Relaxed point defects in CaBaSiO4 (Pnma)

Each is one defect in a periodic cell, named by the atoms that it adds and removes. Nearby atoms may have rearranged, and its site needn't be the most stable one. Unless it was free, the lattice is the bulk crystal's, which may come from another functional.

O in place of one Ba atom (Ba15Ca16O65Si16, charge -2), loosely relaxed in r2SCAN:
112
Lattice="0 -7.3443 -10.1318 0 7.3443 -10.1318 12.1732 -7.3443 0" pbc="T T T"
O 7.852 -4.178 -19.3
Ba 2.625 -1.843 -18.105
Ca 6.107 -3.66 -17.836
Ba 9.547 -5.51 -17.433
O 10.442 -7.868 -16.724
O 0.517 1.834 -16.631
O 0.539 -1.859 -16.542
O 6.926 -5.456 -16.375
O 6.555 -1.888 -16.368
O 4.345 -3.33 -16.348
O 4.092 -0.861 -16.058
Si 5.125 -2.108 -15.608
O 4.821 0.29 -15.384
Ca 0.116 0.034 -15.226
Ba 8.802 -9.123 -14.933
Ba 8.788 -1.831 -14.889
Si 7.056 -5.478 -14.752
O 7.852 -6.794 -14.168
O 7.848 -4.173 -14.139
O 5.58 -5.494 -13.996
O 5.236 -2.146 -14.008
O 11.586 -5.521 -13.891
O 11.39 -9.195 -13.849
O 1.746 -4.206 -13.69
O 1.612 0.467 -13.502
O 1.611 3.187 -13.496
Si 0.955 -5.526 -13.112
Ba 2.639 -1.803 -13.004
Ca 5.874 0.017 -13.031
Si 0.854 1.825 -13.043
Ca 6.076 -7.331 -12.665
Ca 6.108 -3.731 -12.568
Ba 9.503 -5.514 -12.36
Si 11.215 -9.189 -12.233
Si 11.231 -1.853 -12.245
O 10.405 -10.497 -11.652
O 10.404 -7.878 -11.652
O 10.405 -3.152 -11.664
O 10.423 -0.538 -11.675
O 0.807 -5.515 -11.495
O 0.51 -1.855 -11.463
O 0.525 5.494 -11.477
O 6.601 -1.766 -11.437
O 0.614 1.821 -11.422
O 6.896 1.852 -11.357
O 6.599 -9.111 -11.28
O 4.311 -0.484 -11.271
O 4.296 -7.837 -11.151
O 6.857 -5.586 -11.242
O 4.341 -3.115 -11.109
Si 5.148 -1.753 -10.641
Si 5.116 -9.126 -10.542
Ba 3.38 1.846 -10.517
Ba 3.395 -5.486 -10.345
Ca 12.148 -11.019 -10.156
Ca 12.136 -3.688 -10.136
Ca -0.001 -0.025 -10.126
Ba 8.723 -1.822 -9.885
Ba 8.755 -9.133 -9.812
Si 7.054 1.843 -9.748
Si 7.016 -5.541 -9.616
O 7.823 -4.192 -9.128
O 7.87 0.548 -9.145
O 7.801 -6.832 -8.979
O 5.335 -1.715 -9.021
O 5.572 1.844 -8.996
O 11.59 -12.866 -8.916
O 5.241 -9.12 -8.919
O 5.542 -5.499 -8.867
O 11.361 -9.188 -8.77
O 11.658 -5.535 -8.787
O 11.388 -1.842 -8.787
O 1.677 -6.835 -8.631
O 1.669 -4.198 -8.635
O 1.776 0.502 -8.627
O 1.746 3.137 -8.65
Si 0.863 -5.516 -8.072
Si 0.967 1.815 -8.053
Ba 2.719 -1.91 -7.852
Ca 6.115 0.048 -7.621
Ca 6.03 -3.657 -7.541
Ca 5.946 -7.175 -7.294
Ba 9.516 -5.502 -7.299
Si 11.236 -1.838 -7.165
Si 11.224 -9.186 -7.148
O 10.412 -10.486 -6.563
O 10.432 -7.864 -6.571
O 10.438 -3.153 -6.589
O 0.531 -1.835 -6.406
O 0.815 1.827 -6.43
O 6.652 -1.773 -6.285
O 7.056 -5.325 -6.248
O 4.341 -3.025 -6.124
O 4.403 -0.424 -6.091
Si 5.17 -1.77 -5.525
Ba 3.386 1.791 -5.323
Ca 0.102 -3.723 -5.082
Ca 12.161 -3.679 -5.064
Ca 0.004 -0.013 -5.064
Si 7.142 -5.372 -4.623
O 7.883 -6.771 -4.124
O 8.022 -4.118 -4.002
O 5.719 -5.295 -3.853
O 5.346 -1.765 -3.901
O 11.383 -9.185 -3.731
O 11.653 -5.524 -3.736
O 1.745 0.49 -3.544
Ba 2.709 -1.915 -2.887
Ca 6.141 -3.61 -2.516
Ba 9.478 -5.524 -2.217
O 4.34 -3.117 -0.987
Ca 12.159 -7.354 -0.043

O in place of one Ba atom (Ba15Ca16O65Si16, charge -4), loosely relaxed in r2SCAN:
112
Lattice="0 -7.3443 -10.1318 0 7.3443 -10.1318 12.1732 -7.3443 0" pbc="T T T"
O 7.808 -4.234 -19.289
Ba 2.684 -1.776 -18.012
Ca 5.986 -3.749 -17.845
Ba 9.503 -5.493 -17.429
O 10.417 -7.836 -16.716
O 0.48 1.861 -16.618
O 6.51 -2.105 -16.454
O 0.509 -1.822 -16.516
O 6.892 -5.534 -16.364
O 4.233 -3.348 -16.347
O 4.206 -0.757 -16.172
Si 5.045 -2.065 -15.686
Ca 12.132 -11.002 -15.17
Ca 0.054 0.062 -15.212
Ca 0.01 3.654 -15.191
Ba 8.679 -1.657 -14.989
Si 7.029 -5.511 -14.74
O 7.827 -6.82 -14.134
O 7.813 -4.196 -14.139
O 5.124 -2.163 -14.057
O 5.547 -5.537 -13.994
O 11.533 -5.51 -13.856
O 11.361 -9.155 -13.826
O 1.815 -4.197 -13.681
O 1.586 0.498 -13.513
O 1.554 3.206 -13.514
Si 1.019 -5.507 -13.089
Ba 2.621 -1.795 -13.042
Ca 5.823 -0.032 -13.018
Si 0.817 1.844 -13.037
Ca 6.044 -7.364 -12.648
Ca 6.032 -3.729 -12.629
Ba 9.435 -5.494 -12.334
Si 11.196 -9.137 -12.208
Si 11.182 -1.836 -12.231
O 10.41 -10.447 -11.613
O 10.384 -7.836 -11.613
O 10.386 -3.148 -11.631
O 10.381 -0.526 -11.647
O 0.9 -5.51 -11.467
O 0.503 -1.8 -11.464
O 0.488 5.519 -11.482
O 6.532 -1.792 -11.436
O 6.926 1.738 -11.355
O 0.611 1.844 -11.413
O 6.562 -9.17 -11.302
O 4.226 -0.528 -11.253
O 4.251 -7.903 -11.164
O 6.766 -5.614 -11.222
O 4.289 -3.16 -11.107
Si 5.059 -9.23 -10.603
Si 5.081 -1.793 -10.637
Ba 3.352 1.843 -10.514
Ba 3.421 -5.547 -10.295
Ca 0.007 -3.664 -10.182
Ca 12.143 -7.337 -10.093
Ca 12.144 -3.645 -10.112
Ba 8.675 -1.834 -9.9
Ba 8.696 -9.181 -9.787
Si 7.046 1.772 -9.751
Si 6.973 -5.579 -9.592
O 7.763 -4.197 -9.175
O 7.853 0.496 -9.084
O 5.152 -9.323 -8.996
O 7.804 -6.856 -8.993
O 5.274 -1.745 -9.021
O 5.543 1.757 -9.038
O 11.564 -12.83 -8.919
O 11.453 -9.223 -8.798
O 5.525 -5.564 -8.798
O 11.642 -5.487 -8.786
O 11.351 -1.811 -8.775
O 1.629 -6.814 -8.616
O 1.66 -4.189 -8.616
O 1.743 0.537 -8.591
O 1.737 3.169 -8.622
Si 0.827 -5.492 -8.06
Si 0.936 1.859 -8.031
Ba 2.658 -1.876 -7.854
Ca 5.995 -3.656 -7.552
Ca 6.073 0.018 -7.622
Si 11.249 -9.198 -7.183
Ba 9.469 -5.488 -7.222
Si 11.213 -1.805 -7.15
Ca 6.071 -7.138 -7.014
O 10.423 -7.881 -6.711
O 10.423 -10.494 -6.619
O 10.425 -3.119 -6.575
O 0.51 -1.804 -6.356
O 0.749 1.863 -6.41
O 7.058 -5.127 -6.277
O 6.589 -1.771 -6.293
O 4.269 -3.028 -6.125
O 4.338 -0.438 -6.13
Si 5.109 -1.774 -5.537
Ba 3.362 1.788 -5.35
Ca 11.954 -7.276 -5.023
O 6.877 -7.284 -4.852
Ba 8.726 -1.868 -4.793
Si 7.317 -5.572 -4.691
O 8.976 -6.169 -4.622
O 7.906 -4.059 -3.92
O 5.273 -1.741 -3.919
O 5.831 -5.407 -3.836
O 11.318 -9.172 -3.716
O 11.719 -5.44 -3.66
O 1.732 0.491 -3.567
Ba 2.673 -1.913 -2.927
Ca 6.122 -3.689 -2.608
Ba 9.485 -5.435 -2.28
O 4.288 -3.184 -1.131
Ca 12.137 -7.334 -0.039

O in place of one Ba atom (Ba15Ca16O65Si16, charge -1, atomic moments summing to 0.9 μB), loosely relaxed in r2SCAN:
112
Lattice="0 -7.3443 -10.1318 0 7.3443 -10.1318 12.1732 -7.3443 0" pbc="T T T"
O 7.812 -4.164 -19.268
Ba 2.6 -1.845 -18.132
Ca 6.059 -3.649 -17.789
Ba 9.547 -5.511 -17.419
O 10.438 -7.874 -16.712
O 0.546 1.828 -16.631
O 0.549 -1.853 -16.543
O 6.863 -5.436 -16.386
O 6.511 -1.753 -16.379
O 4.293 -3.157 -16.222
O 4.002 -0.688 -15.91
Si 5.146 -1.97 -15.542
Ca 0.016 -3.669 -15.194
Ca 0.14 0.032 -15.216
Ba 8.782 -9.17 -14.909
Ba 8.816 -1.836 -14.887
Si 7.028 -5.471 -14.765
O 7.831 -6.794 -14.212
O 7.824 -4.157 -14.177
O 5.562 -5.476 -13.989
O 5.32 -1.923 -13.956
O 11.406 -9.19 -13.859
O 11.627 -5.523 -13.892
O 1.763 -4.196 -13.685
O 1.662 0.469 -13.493
O 1.648 3.187 -13.485
Si 0.962 -5.513 -13.114
Si 0.89 1.823 -13.04
Ba 2.671 -1.803 -12.931
Ca 6.084 -7.334 -12.672
Ca 6.092 0.012 -12.68
Ca 6.113 -3.709 -12.583
Ba 9.53 -5.509 -12.406
Si 11.231 -9.184 -12.245
Si 11.228 -1.839 -12.24
O 10.416 -10.497 -11.675
O 10.415 -7.881 -11.663
O 10.406 -3.138 -11.657
O 10.413 -0.525 -11.673
O 0.807 -5.513 -11.499
O 0.514 -1.856 -11.458
O 0.52 5.515 -11.468
O 0.628 1.816 -11.423
O 6.582 -9.182 -11.333
O 6.918 -5.53 -11.305
O 6.62 -1.829 -11.322
O 6.86 1.852 -11.335
O 4.318 -7.841 -11.151
O 4.352 -0.52 -11.157
O 4.347 -3.155 -11.105
Si 5.116 -9.153 -10.566
Si 5.148 -1.828 -10.555
Ba 3.351 1.824 -10.518
Ba 3.384 -5.499 -10.367
Ca 12.156 -11.023 -10.154
Ca 12.169 -7.373 -10.114
Ca 12.151 -3.683 -10.144
Ba 8.761 -9.176 -9.888
Ba 8.761 -1.822 -9.824
Si 7.07 -5.496 -9.686
Si 7.02 1.857 -9.715
O 7.859 -6.819 -9.096
O 7.863 -4.18 -9.12
O 7.834 0.551 -9.138
O 5.541 1.857 -8.962
O 11.589 -12.863 -8.909
O 5.271 -9.111 -8.935
O 5.593 -5.5 -8.943
O 5.312 -1.82 -8.938
O 11.349 -9.2 -8.771
O 11.671 -5.524 -8.787
O 11.401 -1.841 -8.775
O 1.679 -6.837 -8.642
O 1.678 -4.206 -8.648
O 1.777 0.499 -8.614
O 1.765 3.138 -8.639
Si 0.87 -5.518 -8.073
Si 0.976 1.818 -8.048
Ba 2.709 -1.917 -7.833
Ca 6.136 -7.256 -7.581
Ca 6.091 0.022 -7.61
Ca 6.033 -3.711 -7.514
Ba 9.528 -5.495 -7.313
Si 11.24 -1.837 -7.152
Si 11.212 -9.19 -7.148
O 10.41 -10.492 -6.555
O 10.418 -7.866 -6.575
O 10.444 -3.154 -6.573
O 0.518 -1.831 -6.405
O 0.816 1.832 -6.426
O 7.047 -5.481 -6.266
O 6.646 -1.803 -6.276
O 4.344 -3.067 -6.088
O 4.387 -0.449 -6.069
O 4.556 -6.744 -5.795
Si 5.165 -1.794 -5.513
Ba 3.398 1.816 -5.341
Ca 12.171 -7.349 -5.068
Ca 0.127 -3.726 -5.083
Si 7.099 -5.514 -4.642
O 7.9 -6.832 -4.052
O 7.859 -4.189 -4.016
O 5.619 -5.549 -3.92
O 5.337 -1.786 -3.889
O 11.393 -9.178 -3.726
O 11.658 -5.509 -3.738
O 1.754 0.511 -3.563
Ba 2.692 -1.892 -2.875
Ca 6.013 -3.678 -2.595
Ba 9.491 -5.508 -2.234
O 4.307 -3.132 -0.979
Ca 12.153 -7.34 -0.045

O in place of one Ba atom (Ba15Ca16O65Si16, charge -3, atomic moments summing to 0.9 μB), loosely relaxed in r2SCAN:
112
Lattice="0 -7.3443 -10.1318 0 7.3443 -10.1318 12.1732 -7.3443 0" pbc="T T T"
O 7.811 -4.238 -19.339
Ba 2.702 -1.76 -17.984
Ca 6.014 -3.731 -17.837
Ba 9.507 -5.512 -17.445
O 10.403 -7.853 -16.715
O 0.473 1.842 -16.629
O 0.502 -1.83 -16.522
O 6.896 -5.523 -16.371
O 6.563 -2.063 -16.443
O 4.274 -3.307 -16.306
O 4.302 -0.694 -16.175
Si 5.095 -2.023 -15.675
Ca 12.128 -11.003 -15.177
Ca 0.047 0.053 -15.21
Ca 0.053 3.632 -15.206
Ba 8.738 -1.832 -14.974
Si 7.022 -5.517 -14.746
O 7.817 -6.827 -14.143
O 7.816 -4.208 -14.14
O 5.542 -5.524 -14.001
O 5.201 -2.081 -14.046
O 11.542 -5.508 -13.861
O 11.345 -9.164 -13.833
O 1.766 -4.194 -13.69
O 1.583 0.484 -13.513
O 1.571 3.197 -13.507
Si 0.97 -5.508 -13.104
Ba 2.64 -1.793 -13.042
Si 0.824 1.837 -13.038
Ca 5.886 -0.003 -12.902
Ca 6.036 -7.359 -12.652
Ca 6.04 -3.722 -12.627
Ba 9.446 -5.506 -12.338
Si 11.196 -9.147 -12.214
Si 11.181 -1.84 -12.24
O 10.376 -0.525 -11.666
O 10.409 -10.46 -11.617
O 10.38 -7.85 -11.616
O 10.378 -3.146 -11.641
O 0.849 -5.512 -11.484
O 0.502 -1.807 -11.471
O 0.483 5.516 -11.486
O 6.544 -1.796 -11.41
O 6.885 1.708 -11.372
O 0.609 1.838 -11.413
O 6.559 -9.175 -11.316
O 4.257 -7.896 -11.153
O 6.78 -5.608 -11.235
O 4.249 -0.519 -11.246
O 4.292 -3.154 -11.118
Si 5.068 -9.217 -10.589
Si 5.084 -1.796 -10.626
Ba 3.333 1.841 -10.503
Ba 3.406 -5.542 -10.315
Ca 0.01 -3.658 -10.176
Ca 12.143 -7.343 -10.098
Ca 12.146 -3.647 -10.118
Ba 8.69 -1.849 -9.88
Ba 8.695 -9.175 -9.799
Si 7.025 1.767 -9.76
Si 6.974 -5.57 -9.609
O 7.77 -4.2 -9.17
O 7.839 0.493 -9.106
O 5.189 -9.287 -8.98
O 7.799 -6.849 -8.995
O 5.26 -1.751 -9.009
O 5.536 1.774 -9.028
O 11.562 -12.838 -8.931
O 11.416 -9.218 -8.793
O 5.525 -5.561 -8.817
O 11.638 -5.488 -8.789
O 11.341 -1.82 -8.778
O 1.631 -6.822 -8.627
O 1.656 -4.195 -8.619
O 1.738 0.538 -8.593
O 1.735 3.174 -8.61
Si 0.826 -5.503 -8.069
Si 0.933 1.86 -8.031
Ba 2.654 -1.873 -7.852
Ca 5.969 -3.64 -7.577
Ca 6.066 0.022 -7.617
Ba 9.47 -5.496 -7.266
Si 11.229 -9.2 -7.176
Si 11.205 -1.818 -7.154
Ca 6.124 -7.151 -7.11
O 10.404 -7.888 -6.672
O 10.415 -10.505 -6.606
O 10.414 -3.135 -6.578
O 0.502 -1.814 -6.37
O 0.742 1.856 -6.411
O 7.03 -5.122 -6.287
O 6.585 -1.774 -6.29
O 4.266 -3.025 -6.126
O 4.339 -0.43 -6.111
Si 5.105 -1.774 -5.533
Ba 3.355 1.808 -5.351
Ca 12.013 -7.305 -5.041
O 7.065 -7.241 -4.782
Ba 8.724 -1.842 -4.801
Si 7.239 -5.465 -4.69
O 8.856 -6.212 -4.603
O 5.772 -5.421 -3.87
O 7.891 -4.075 -3.904
O 5.273 -1.758 -3.912
O 11.326 -9.184 -3.726
O 11.661 -5.462 -3.683
O 1.708 0.499 -3.575
Ba 2.665 -1.902 -2.911
Ca 6.063 -3.679 -2.6
Ba 9.488 -5.437 -2.189
O 4.287 -3.178 -1.094
Ca 12.14 -7.346 -0.041

O in place of one Ba atom (Ba15Ca16O65Si16, charge +1, atomic moments summing to 0.9 μB), loosely relaxed in r2SCAN:
112
Lattice="0 -7.3443 -10.1318 0 7.3443 -10.1318 12.1732 -7.3443 0" pbc="T T T"
O 7.775 -4.153 -19.281
Ba 2.583 -1.818 -18.094
Ca 6.042 -3.632 -17.767
Ba 9.506 -5.506 -17.46
O 10.382 -7.888 -16.734
O 0.54 1.808 -16.637
O 0.512 -1.837 -16.545
O 6.798 -5.442 -16.396
O 6.64 -1.803 -16.399
O 4.235 -2.806 -16.14
O 4.729 -0.155 -15.849
Ba 3.418 -5.45 -15.505
Si 5.309 -1.801 -15.477
Ca 0.025 0.031 -15.264
Ba 8.872 -1.902 -14.885
Si 7.009 -5.488 -14.779
O 4.345 0.726 -14.798
O 7.804 -6.823 -14.241
O 7.831 -4.19 -14.196
O 5.548 -5.471 -13.989
O 11.389 -9.156 -13.888
O 11.628 -5.5 -13.891
O 5.463 -1.854 -13.896
O 1.756 -4.179 -13.707
O 1.685 0.498 -13.547
O 1.74 3.102 -13.536
Si 0.962 -5.505 -13.138
Si 0.858 1.814 -13.042
Ba 2.725 -1.866 -12.923
Ca 6.079 -7.326 -12.668
Ca 6.142 -3.714 -12.584
Ca 6.181 -0.056 -12.535
Ba 9.489 -5.519 -12.402
Si 11.229 -9.168 -12.272
Si 11.245 -1.867 -12.256
O 10.411 -10.489 -11.721
O 10.428 -7.864 -11.675
O 10.425 -3.166 -11.673
O 10.422 -0.544 -11.717
O 0.803 -5.516 -11.522
O 0.526 -1.838 -11.506
O 0.537 5.484 -11.479
O 0.667 1.816 -11.438
O 6.789 1.889 -11.355
O 6.558 -9.203 -11.339
O 6.922 -5.522 -11.327
O 6.628 -1.879 -11.251
O 4.303 -7.85 -11.168
O 4.337 -3.172 -11.125
O 4.372 -0.541 -11.128
Si 5.087 -9.166 -10.577
Si 5.138 -1.869 -10.524
Ba 3.369 1.809 -10.46
Ba 3.375 -5.509 -10.364
Ca 12.153 -11.023 -10.179
Ca 12.165 -7.388 -10.103
Ca 12.153 -3.672 -10.121
Ba 8.771 -9.19 -9.908
Ba 8.79 -1.835 -9.804
Si 7.072 -5.495 -9.709
Si 6.978 1.878 -9.727
O 7.876 -6.824 -9.155
O 7.791 0.553 -9.197
O 7.852 -4.183 -9.117
O 5.597 -5.521 -8.963
O 11.576 -12.867 -8.923
O 5.236 -9.137 -8.948
O 5.271 -1.867 -8.907
O 5.514 1.871 -8.947
O 11.354 -9.198 -8.796
O 11.693 -5.522 -8.804
O 11.391 -1.852 -8.782
O 1.67 -6.838 -8.647
O 1.661 -4.203 -8.647
O 1.787 0.502 -8.624
O 1.786 3.145 -8.63
Si 0.854 -5.521 -8.085
Si 0.991 1.821 -8.05
Ba 2.692 -1.907 -7.833
Ca 6.159 -7.333 -7.697
Ca 6.071 0.013 -7.625
Ca 6.022 -3.719 -7.547
Ba 9.556 -5.518 -7.386
Si 11.214 -9.192 -7.172
Si 11.206 -1.847 -7.163
O 10.427 -10.507 -6.583
O 10.419 -7.874 -6.592
O 10.416 -3.168 -6.582
O 0.517 -1.833 -6.424
O 0.829 1.84 -6.431
O 7.006 -5.607 -6.333
O 6.624 -1.818 -6.278
O 4.366 -0.462 -6.05
O 4.33 -3.084 -6.049
Si 5.16 -1.794 -5.5
Ca 0.115 -3.727 -5.159
Ca 0.014 -0.001 -5.096
Ca 0.002 3.678 -5.078
Ba 8.75 -1.849 -4.782
Si 7.104 -5.638 -4.742
O 5.488 -5.763 -4.07
O 7.859 -6.89 -4.046
O 7.619 -4.271 -4.046
O 5.332 -1.801 -3.88
O 11.651 -5.509 -3.753
O 11.455 -9.225 -3.739
O 1.774 0.538 -3.602
Ba 2.689 -1.806 -2.884
Ca 5.97 -3.644 -2.556
Ba 9.506 -5.516 -2.233
O 4.273 -3.138 -1.002
Ca 12.155 -7.348 -0.059

O in place of one Ca atom (Ba16Ca15O65Si16, charge -2), loosely relaxed in r2SCAN:
112
Lattice="0 -7.3443 -10.1318 0 7.3443 -10.1318 12.1732 -7.3443 0" pbc="T T T"
O 7.755 -4.199 -19.267
Ba 2.643 -1.84 -18.054
Ca 6.089 -3.661 -17.729
Ba 9.413 -5.548 -17.519
O 10.333 -7.931 -16.741
O 0.438 -1.888 -16.611
O 0.92 1.867 -16.53
O 6.827 -5.521 -16.384
O 6.656 -1.848 -16.369
O 4.363 -3.145 -16.238
O 4.378 -0.53 -16.223
Si 5.169 -1.844 -15.637
Ca 0.006 -0.025 -15.289
Ba 8.762 -9.21 -14.793
Si 7.002 -5.513 -14.766
Ba 8.858 -1.821 -14.787
O 7.799 -6.831 -14.196
O 7.81 -4.201 -14.198
O 5.53 -5.515 -14.004
O 1.859 -4.145 -13.981
O 5.29 -1.852 -14.014
O 11.445 -9.126 -13.856
O 11.674 -5.555 -13.922
O 1.764 0.46 -13.731
O 1.796 3.094 -13.677
Si 1.119 -5.387 -13.169
Si 0.966 1.777 -13.144
Ba 2.658 -1.894 -12.917
Ca 6.048 -7.365 -12.688
Ca 6.073 -3.691 -12.663
Ca 6.107 -0.021 -12.666
Ba 9.506 -5.538 -12.426
Si 11.224 -1.901 -12.304
Si 11.24 -9.157 -12.243
O 10.095 -0.74 -12.122
O 10.406 -10.461 -11.721
O 10.421 -7.852 -11.664
O 10.464 -3.266 -11.741
O 1.15 -5.075 -11.601
O 0.8 1.761 -11.524
O 0.441 5.511 -11.456
O 0.517 -1.824 -11.449
O 6.621 -9.198 -11.35
O 6.874 -5.541 -11.323
O 6.602 -1.861 -11.346
O 6.792 1.814 -11.303
O 4.352 -7.898 -11.159
O 4.343 -3.177 -11.135
O 4.338 -0.54 -11.133
Si 5.158 -9.196 -10.569
Si 5.144 -1.86 -10.571
Ba 3.377 1.82 -10.459
Ba 3.425 -5.582 -10.413
Ca 12.165 -11.07 -10.157
Ca 12.155 -3.649 -10.152
Ca 12.167 -7.358 -10.133
Ba 8.862 -1.755 -9.977
Ba 8.791 -9.23 -9.864
O 10.901 -12.946 -9.72
Si 7.07 -5.518 -9.705
Si 6.953 1.823 -9.689
O 7.876 -4.191 -9.167
O 7.876 -6.839 -9.138
O 7.748 0.503 -9.127
O 5.332 -9.17 -8.951
O 5.305 -1.858 -8.95
O 5.619 -5.518 -8.909
O 5.494 1.824 -8.899
O 11.341 -9.158 -8.767
O 11.666 -5.542 -8.827
O 1.806 -4.173 -8.657
O 11.081 -2.262 -8.693
O 1.775 0.504 -8.627
O 1.769 3.125 -8.624
O 11.7 -12.811 -8.45
O 2.053 -6.768 -8.449
Si 0.955 1.815 -8.06
Si 1.166 -5.519 -8.002
Ba 2.688 -1.844 -7.898
Ca 6.137 -7.349 -7.582
Ca 6.147 -3.675 -7.61
Ca 6.082 -0.04 -7.595
Ba 9.54 -5.5 -7.345
Si 11.213 -9.175 -7.141
Si 11.078 -1.965 -7.121
O 10.418 -10.502 -6.579
O 10.44 -7.856 -6.524
O 0.537 -1.834 -6.428
O 0.771 1.803 -6.443
O 10.322 -3.206 -6.327
O 6.931 -5.494 -6.22
O 6.623 -1.856 -6.238
O 4.36 -3.193 -6.109
O 4.335 -0.567 -6.09
Si 5.136 -1.878 -5.503
Ba 3.43 1.828 -5.48
Ba 3.454 -5.542 -5.344
Ca 0.051 -3.704 -5.11
Ca 12.164 -3.685 -5.068
Ca 0.044 -0.008 -5.012
Si 7.077 -5.514 -4.593
O 7.855 -6.836 -4.029
O 7.846 -4.203 -3.981
O 5.584 -5.528 -3.861
O 5.27 -1.877 -3.883
O 11.574 -9.289 -3.781
O 11.757 -5.489 -3.663
O 1.878 0.585 -3.548
Ba 2.568 -1.824 -2.715
Ca 6.075 -3.701 -2.523
Ba 9.612 -5.587 -2.07
O 4.344 -3.172 -0.977

O in place of one Ca atom (Ba16Ca15O65Si16, charge -4), loosely relaxed in r2SCAN:
112
Lattice="0 -7.3443 -10.1318 0 7.3443 -10.1318 12.1732 -7.3443 0" pbc="T T T"
O 7.789 -4.192 -19.266
Ba 2.554 -1.787 -18.115
Ca 6.102 -3.674 -17.702
Ba 9.626 -5.559 -17.58
O 10.257 -7.97 -16.705
O 0.381 -1.87 -16.597
O 0.683 1.899 -16.469
O 6.937 -5.504 -16.351
O 6.567 -1.848 -16.364
O 4.311 -3.176 -16.287
O 4.297 -0.549 -16.224
Si 5.074 -1.87 -15.648
Ca 12.117 -7.363 -15.255
Ca 0.031 -3.659 -15.176
Ba 8.783 -1.839 -14.856
Ba 8.722 -9.23 -14.683
Si 7.044 -5.512 -14.727
O 7.831 -6.819 -14.122
O 7.809 -4.199 -14.112
O 5.545 -5.519 -14.021
O 1.953 -4.064 -14.022
O 5.19 -1.896 -14.021
O 11.392 -9.137 -13.8
O 11.682 -5.542 -13.849
O 1.716 0.377 -13.749
O 1.911 2.975 -13.65
Si 1.221 -5.273 -13.148
Si 0.998 1.723 -13.124
Ba 2.625 -1.906 -12.83
Ca 6.033 -7.344 -12.655
Ca 5.998 -0.015 -12.68
Ca 6.029 -3.698 -12.64
Ba 9.532 -5.371 -12.358
Si 11.193 -9.162 -12.186
Si 11.301 -1.503 -12.24
O 10.426 -2.96 -11.915
O 10.397 -10.483 -11.63
O 10.365 -7.844 -11.632
O 1.274 -4.867 -11.596
O 0.825 1.71 -11.504
O 0.477 -1.787 -11.409
O 6.566 -1.833 -11.357
O 6.628 -9.197 -11.34
O 6.874 -5.535 -11.3
O 6.754 1.799 -11.285
O 0.563 5.571 -11.244
O 4.383 -7.87 -11.072
O 4.345 -3.188 -11.056
O 4.292 -0.546 -11.077
O 10.589 -0.441 -11.099
Si 5.18 -9.19 -10.531
Si 5.137 -1.85 -10.531
Ba 3.371 1.851 -10.418
Ba 3.352 -5.589 -10.275
Ca 12.068 -3.566 -10.217
Ca 12.139 -7.346 -10.101
Ca 0.029 -3.701 -10.112
Ba 8.869 -1.731 -9.939
Ba 8.774 -9.198 -9.828
Si 7.058 -5.526 -9.681
Si 6.975 1.829 -9.677
O 7.839 -6.853 -9.101
O 7.882 -4.218 -9.139
O 7.797 0.539 -9.099
O 5.365 -9.183 -8.917
O 5.603 -5.505 -8.897
O 5.338 -1.824 -8.916
O 5.524 1.824 -8.863
O 11.765 -12.815 -8.771
O 11.347 -9.186 -8.756
O 11.617 -5.529 -8.845
O 1.709 3.162 -8.684
O 10.962 -2.44 -8.58
O 1.745 0.55 -8.602
O 1.771 -4.093 -8.494
O 2.074 -6.649 -8.203
Si 0.903 1.869 -8.071
Si 0.992 -5.455 -7.95
Ba 2.683 -1.793 -7.84
Ca 6.082 -7.35 -7.562
Ca 6.147 -3.659 -7.604
Ca 6.166 -0.021 -7.55
Ba 9.533 -5.464 -7.3
Si 11.219 -9.159 -7.126
Si 11.003 -2.018 -7.047
O 10.384 -7.851 -6.595
O 10.444 -10.492 -6.532
O 0.729 1.893 -6.458
O 0.521 -1.775 -6.399
O 6.827 -5.501 -6.237
O 10.28 -3.225 -6.171
O 6.653 -1.861 -6.223
O 4.372 -3.17 -6.086
O 4.391 -0.546 -6.078
Ba 3.345 -5.548 -5.48
Si 5.167 -1.868 -5.483
Ba 3.397 1.812 -5.495
Ca 0.089 -3.621 -4.971
Ca 12.072 -7.403 -4.781
Si 6.945 -5.523 -4.609
O 7.665 -6.872 -4.054
O 7.742 -4.224 -4.015
O 5.452 -5.503 -3.872
O 5.327 -1.854 -3.868
O 11.86 -5.347 -3.596
O 0.099 -1.967 -3.526
O 1.981 0.693 -3.462
O 10.401 -7.909 -3.348
Ba 2.513 -1.822 -2.669
Ca 6.038 -3.708 -2.512
Ba 9.644 -5.807 -2.217
O 4.364 -3.165 -0.927
